Relaxed point defects in ZnAl2GeN4 (I-42m)

Each is one defect in a periodic cell, named by the atoms that it adds and removes. Nearby atoms may have rearranged, and its site needn't be the most stable one. Unless it was free, the lattice is the bulk crystal's, which may come from another functional.

One interstitial Al atom (Al21Ge10N40Zn10, charge +3), relaxed in r2SCAN:
81
Lattice="-4.4615 0 8.7258 -8.923 4.4615 0 -6.6923 -6.6923 -4.3629" pbc="T T T"
N -7.891 -5.512 -3.219
N -9.982 -3.395 -3.223
Al -11.17 -4.455 -2.184
Al -6.741 -4.458 -2.206
Al -13.391 -2.259 -2.216
Al -8.939 -2.245 -2.16
Al -11.138 0.006 -2.193
N -14.627 -1.23 -1.194
N -12.162 1.237 -1.187
N -7.743 1.186 -1.156
N -10.124 -5.632 -1.149
N -12.218 -3.263 -1.137
N -7.747 -3.285 -1.124
N -10.115 -1.169 -1.131
N -5.64 -1.187 -1.13
Zn -13.407 0.013 -0.467
Zn -8.969 -4.45 -0.01
Ge -15.65 -2.251 0.001
Ge -11.152 -2.239 -0.02
Ge -6.71 -2.213 -0.019
Zn -8.896 0.003 -0.016
Zn -4.472 0.034 -0.011
Ge -6.7 2.231 -0.007
Ge -11.134 2.266 0.001
N -14.602 -3.312 1.127
N -16.716 -1.201 1.126
N -3.267 -1.145 1.13
N -10.073 1.208 1.123
N -5.654 1.194 1.143
N -7.743 3.282 1.125
N -5.633 -3.302 1.19
N -10.134 -3.247 1.162
N -12.229 -1.16 1.194
N -7.726 -1.201 1.157
Al -13.392 -0.001 1.945
Al -11.143 -4.472 2.198
Al -13.393 -2.452 2.198
Al -17.881 -2.253 2.184
Al -8.928 -2.224 2.191
Al -4.473 -2.004 2.199
Al -15.845 -0.009 2.204
Al -10.943 0.012 2.196
Al -6.717 0.036 2.177
Al -2.231 0.026 2.189
Al -8.91 2.262 2.174
N -14.394 -1.003 3.129
N -12.391 1.006 3.124
N -9.964 -5.509 3.223
N -16.807 -3.411 3.206
N -5.551 -0.989 3.248
N -7.896 1.064 3.209
N -9.993 3.41 3.209
N -12.316 -3.452 3.262
N -7.921 -3.389 3.263
N -9.937 -1.061 3.258
Zn -6.695 2.212 4.345
Zn -11.158 -6.683 4.364
Ge -13.408 -4.484 4.382
Ge -8.959 -4.463 4.394
Zn -15.66 -2.267 4.377
Zn -11.147 -2.24 4.373
Zn -6.706 -2.203 4.369
Ge -8.898 0.021 4.382
Ge -4.474 0.042 4.384
Zn -11.139 2.263 4.381
Ge -13.379 -0.002 4.491
N -9.98 -3.41 5.544
N -12.328 -1.069 5.532
N -16.789 -1.04 5.509
N -7.862 -1.021 5.515
N -10.003 1.039 5.491
N -14.44 1.07 5.509
N -5.514 1.075 5.523
N -12.357 3.404 5.486
Al -8.921 -2.185 6.517
Al -8.958 2.211 6.542
Al -11.148 0.005 6.564
Al -6.688 0.021 6.555
Al -13.386 2.253 6.561
N -5.643 -1.165 7.581
N -7.755 1.197 7.573

One interstitial Al atom (Al21Ge10N40Zn10, charge +1), loosely relaxed in r2SCAN:
81
Lattice="-4.4615 0 8.7258 -8.923 4.4615 0 -6.6923 -6.6923 -4.3629" pbc="T T T"
Zn -15.091 -1.694 -3.939
N -10.012 -3.425 -3.209
N -7.92 -5.406 -3.139
Al -11.17 -4.488 -2.168
Al -8.956 -2.245 -2.172
Al -11.199 -0.061 -2.216
Al -6.725 -4.394 -2.095
Al -13.32 -2.262 -2.101
N -12.409 0.98 -1.266
N -14.627 -1.244 -1.17
N -10.136 -5.664 -1.112
N -12.186 -3.317 -1.094
N -7.78 -3.256 -1.092
N -10.142 -1.201 -1.146
N -5.672 -1.211 -1.149
N -7.772 1.166 -1.134
Zn -8.947 -4.477 0.025
Ge -15.653 -2.276 0.019
Ge -11.152 -2.245 0.028
Ge -6.712 -2.218 0.03
Zn -13.489 -0.1 0.016
Zn -8.962 -0.016 -0.001
Zn -4.48 -0.044 0.003
Al -11.548 1.851 -0.009
Ge -6.67 2.184 -0.006
Ge -9.941 3.413 0.345
N -14.588 -3.318 1.146
N -3.307 -1.247 1.121
N -10.172 1.16 1.111
N -10.118 -3.294 1.168
N -5.659 -3.292 1.152
N -16.684 -1.208 1.15
N -12.231 -1.205 1.15
N -7.763 -1.174 1.159
N -5.646 1.143 1.156
N -7.638 3.23 1.215
Al -11.184 -4.473 2.179
Al -17.858 -2.27 2.176
Al -13.413 -2.265 2.17
Al -8.939 -2.23 2.177
Al -4.496 -2.25 2.219
Al -15.625 -0.024 2.17
Al -11.187 -0.03 2.2
Al -6.707 -0.017 2.197
Al -2.288 -0.034 2.249
Al -8.953 2.171 2.254
N -9.917 -5.461 3.174
N -16.814 -3.455 3.201
N -12.369 -3.437 3.206
N -7.845 -3.386 3.191
N -14.458 -1.089 3.194
N -10.006 -1.072 3.209
N -5.529 -1.059 3.238
N -12.367 1.017 3.227
N -7.895 1.011 3.243
N -10.019 3.365 3.273
Ge -8.856 -4.394 4.341
Zn -15.639 -2.27 4.332
Zn -11.197 -2.252 4.341
Ge -13.412 -0.059 4.345
Ge -13.425 -4.447 4.36
Zn -6.695 -2.236 4.378
Ge -8.973 -0.037 4.362
Ge -4.492 -0.023 4.392
Zn -11.201 2.182 4.401
Zn -6.707 2.197 4.383
N -10.03 -3.447 5.462
N -16.829 -1.105 5.461
N -12.362 -1.082 5.509
N -7.944 -1.094 5.482
N -14.471 0.969 5.473
N -10 1.01 5.52
N -5.54 1.009 5.542
N -12.38 3.38 5.537
Al -8.991 -2.274 6.511
Al -11.187 -0.031 6.549
Al -6.775 -0.046 6.5
Al -13.426 2.136 6.493
Al -8.94 2.188 6.541
N -5.92 -1.471 7.387
N -7.751 1.145 7.594

One interstitial Al atom (Al21Ge10N40Zn10, charge -1), loosely relaxed in r2SCAN:
81
Lattice="-4.4615 0 8.7258 -8.923 4.4615 0 -6.6923 -6.6923 -4.3629" pbc="T T T"
Zn -15.6 -2.221 -4.35
N -9.995 -3.402 -3.308
N -7.895 -5.447 -3.232
Al -11.118 -4.458 -2.198
Al -6.701 -4.456 -2.196
Al -13.393 -2.238 -2.192
Al -9.005 -2.295 -2.113
N -12.305 -3.327 -1.184
N -14.629 -1.227 -1.175
N -10.155 -0.909 -1.177
N -12.243 1.025 -1.162
N -10.088 -5.678 -1.146
N -7.673 -3.273 -1.133
N -5.637 -1.196 -1.147
Ge -10.69 -2.732 -0.414
Zn -8.892 -4.473 -0.007
Ge -15.627 -2.253 0.035
Ge -6.675 -2.226 0.017
Zn -13.645 -0.01 -0.002
Al -11.24 0.016 -0.005
Zn -8.715 0.011 -0.01
Zn -4.467 -0.003 -0.019
Ge -6.652 2.246 -0.011
Ge -10.696 2.749 0.425
N -5.631 1.176 1.129
N -7.694 3.266 1.12
N -14.545 -3.268 1.164
N -5.683 -3.264 1.203
N -16.657 -1.179 1.171
N -7.729 -1.193 1.176
N -3.406 -1.146 1.187
N -12.208 -1.036 1.152
N -10.146 0.932 1.171
N -10.094 -3.294 1.282
Al -13.333 -2.187 2.121
Al -8.984 2.28 2.129
Al -11.181 -4.462 2.188
Al -17.86 -2.227 2.175
Al -8.937 -2.226 2.224
Al -4.481 -2.227 2.214
Al -15.636 0.001 2.214
Al -6.687 0.029 2.191
Al -2.199 -0.017 2.183
Al -11.19 -0.06 2.414
N -9.996 -5.519 3.203
N -16.797 -3.417 3.173
N -12.338 -3.385 3.193
N -7.878 -3.41 3.242
N -14.417 -1.042 3.198
N -5.535 -1.029 3.234
N -7.923 1.057 3.193
N -9.971 -1.091 3.319
N -12.346 1.076 3.296
N -9.985 3.394 3.304
Ge -8.966 -4.465 4.333
Ge -13.394 -4.439 4.317
Zn -15.614 -2.243 4.289
Zn -6.712 -2.189 4.346
Zn -6.728 2.235 4.345
Zn -11.183 -2.272 4.424
Ge -13.393 -0.026 4.38
Ge -8.912 0.001 4.387
Ge -4.461 0.009 4.36
Zn -11.152 2.241 4.426
N -16.826 -1.09 5.421
N -14.435 1.083 5.435
N -9.963 -3.426 5.518
N -7.891 -1.066 5.527
N -9.964 1.035 5.528
N -5.525 1.068 5.484
N -12.342 3.427 5.51
N -12.377 -1.08 5.555
Al -15.681 0.056 6.306
Al -11.146 -0.026 6.538
Al -6.697 -0.002 6.508
Al -13.392 2.228 6.51
Al -8.908 2.231 6.537
Al -8.889 -2.276 6.6
N -5.644 -1.179 7.443
N -12.168 1.208 7.547
N -7.736 1.17 7.555

One interstitial Al atom (Al21Ge10N40Zn10, atomic moments summing to 0.7 μB), loosely relaxed in r2SCAN:
81
Lattice="-4.4615 0 8.7258 -8.923 4.4615 0 -6.6923 -6.6923 -4.3629" pbc="T T T"
N -10.015 -3.431 -3.21
N -7.918 -5.389 -3.094
Al -11.168 -4.502 -2.169
Al -8.96 -2.256 -2.166
Al -11.201 -0.035 -2.169
Al -6.711 -4.399 -2.07
Al -13.328 -2.261 -2.095
N -12.379 1.013 -1.185
N -10.122 -5.685 -1.135
N -12.185 -3.326 -1.098
N -7.777 -3.253 -1.085
N -14.614 -1.244 -1.146
N -10.144 -1.213 -1.143
N -5.682 -1.207 -1.143
N -7.785 1.167 -1.133
Zn -8.949 -4.494 0.006
Ge -15.658 -2.296 0.004
Ge -11.158 -2.252 0.028
Ge -6.711 -2.22 0.04
Zn -13.465 -0.086 0.038
Zn -4.489 -0.054 0.021
Zn -8.976 -0.025 0.013
Al -11.441 1.945 0.042
Ge -6.692 2.193 0.004
Ge -9.793 3.596 0.113
N -14.601 -3.34 1.146
N -16.679 -1.219 1.136
N -10.191 1.064 1.147
N -10.109 -3.293 1.157
N -5.677 -3.307 1.159
N -3.386 -1.257 1.155
N -12.25 -1.246 1.162
N -7.761 -1.176 1.163
N -5.661 1.148 1.156
N -7.647 3.24 1.231
Al -11.168 -4.47 2.179
Al -17.852 -2.261 2.176
Al -13.426 -2.294 2.174
Al -4.522 -2.259 2.223
Al -8.936 -2.23 2.178
Al -11.206 -0.067 2.203
Al -2.277 -0.091 2.182
Al -15.631 -0.036 2.166
Al -6.723 -0.008 2.203
Al -9.026 2.179 2.168
N -9.827 -5.377 3.143
N -16.821 -3.455 3.21
N -12.365 -3.452 3.218
N -7.812 -3.359 3.192
N -14.47 -1.112 3.192
N -10.02 -1.101 3.225
N -12.386 0.996 3.234
N -7.932 1.027 3.217
N -5.547 -1.053 3.253
N -10.029 3.353 3.261
Ge -13.425 -0.083 4.345
Ge -8.993 -0.029 4.347
Ge -13.416 -4.464 4.376
Ge -8.809 -4.352 4.358
Zn -15.65 -2.27 4.352
Zn -11.193 -2.269 4.365
Zn -6.69 -2.22 4.399
Ge -4.482 -0.02 4.381
Zn -11.21 2.178 4.388
Zn -6.726 2.185 4.36
Zn -10.562 -6.048 4.756
N -10.005 -3.438 5.493
N -16.816 -1.085 5.488
N -12.369 -1.094 5.516
N -7.967 -1.08 5.473
N -14.475 0.948 5.466
N -10.016 1.008 5.524
N -5.53 1.016 5.536
N -12.378 3.385 5.54
Al -6.776 -0.049 6.478
Al -13.434 2.129 6.471
Al -8.95 2.176 6.55
Al -8.964 -2.267 6.557
Al -11.197 -0.036 6.555
N -5.99 -1.546 7.3
N -7.749 1.135 7.6

One interstitial Al atom (Al21Ge10N40Zn10, charge +2, atomic moments summing to 0.5 μB), loosely relaxed in r2SCAN:
81
Lattice="-4.4615 0 8.7258 -8.923 4.4615 0 -6.6923 -6.6923 -4.3629" pbc="T T T"
Zn -15.61 -2.232 -4.353
N -7.882 -5.518 -3.214
N -9.974 -3.403 -3.222
Al -11.157 -4.464 -2.183
Al -6.729 -4.464 -2.203
Al -13.374 -2.268 -2.214
Al -8.927 -2.253 -2.161
Al -11.126 -0.003 -2.194
N -14.614 -1.24 -1.211
N -12.154 1.229 -1.198
N -7.733 1.18 -1.156
N -10.112 -5.641 -1.148
N -12.199 -3.272 -1.136
N -7.737 -3.29 -1.125
N -10.104 -1.181 -1.135
N -5.633 -1.192 -1.129
Zn -13.395 0 -0.449
Zn -8.95 -4.464 -0.008
Ge -11.128 -2.254 -0.006
Ge -15.625 -2.249 0.008
Ge -6.71 -2.212 -0.007
Zn -8.896 0.002 -0.016
Zn -4.466 0.026 -0.007
Ge -6.691 2.221 -0.004
Ge -11.136 2.251 0.007
N -14.591 -3.331 1.13
N -16.713 -1.216 1.131
N -3.258 -1.142 1.133
N -10.06 1.208 1.127
N -5.646 1.187 1.148
N -7.729 3.274 1.13
N -10.106 -3.274 1.167
N -5.664 -3.265 1.225
N -12.179 -1.203 1.222
N -7.735 -1.188 1.159
Al -13.387 -0.009 1.896
Al -11.129 -4.482 2.203
Al -13.379 -2.457 2.192
Al -17.872 -2.263 2.187
Al -8.918 -2.231 2.194
Al -4.47 -2.01 2.197
Al -15.833 -0.013 2.197
Al -10.932 0.001 2.193
Al -6.71 0.03 2.18
Al -2.218 0.018 2.194
Al -8.899 2.258 2.18
N -14.381 -1.01 3.114
N -12.385 0.995 3.107
N -9.955 -5.522 3.23
N -16.796 -3.42 3.21
N -7.883 1.062 3.214
N -9.978 3.406 3.217
N -12.307 -3.464 3.265
N -7.914 -3.399 3.269
N -9.922 -1.066 3.265
N -5.541 -0.989 3.255
Zn -6.68 2.208 4.349
Ge -13.399 -4.494 4.385
Ge -8.948 -4.471 4.401
Zn -15.639 -2.261 4.368
Zn -11.14 -2.244 4.374
Zn -6.699 -2.21 4.372
Ge -8.886 0.017 4.388
Ge -4.462 0.036 4.39
Zn -11.14 2.247 4.372
Ge -13.371 -0.009 4.486
N -9.973 -3.415 5.546
N -16.777 -1.05 5.512
N -12.315 -1.078 5.54
N -7.854 -1.025 5.522
N -9.998 1.034 5.495
N -14.434 1.069 5.516
N -5.504 1.067 5.531
N -12.348 3.392 5.492
Al -8.915 -2.192 6.52
Al -8.949 2.2 6.543
Al -11.141 -0.004 6.564
Al -6.679 0.012 6.56
Al -13.382 2.244 6.564
N -5.636 -1.173 7.59
N -7.748 1.187 7.576
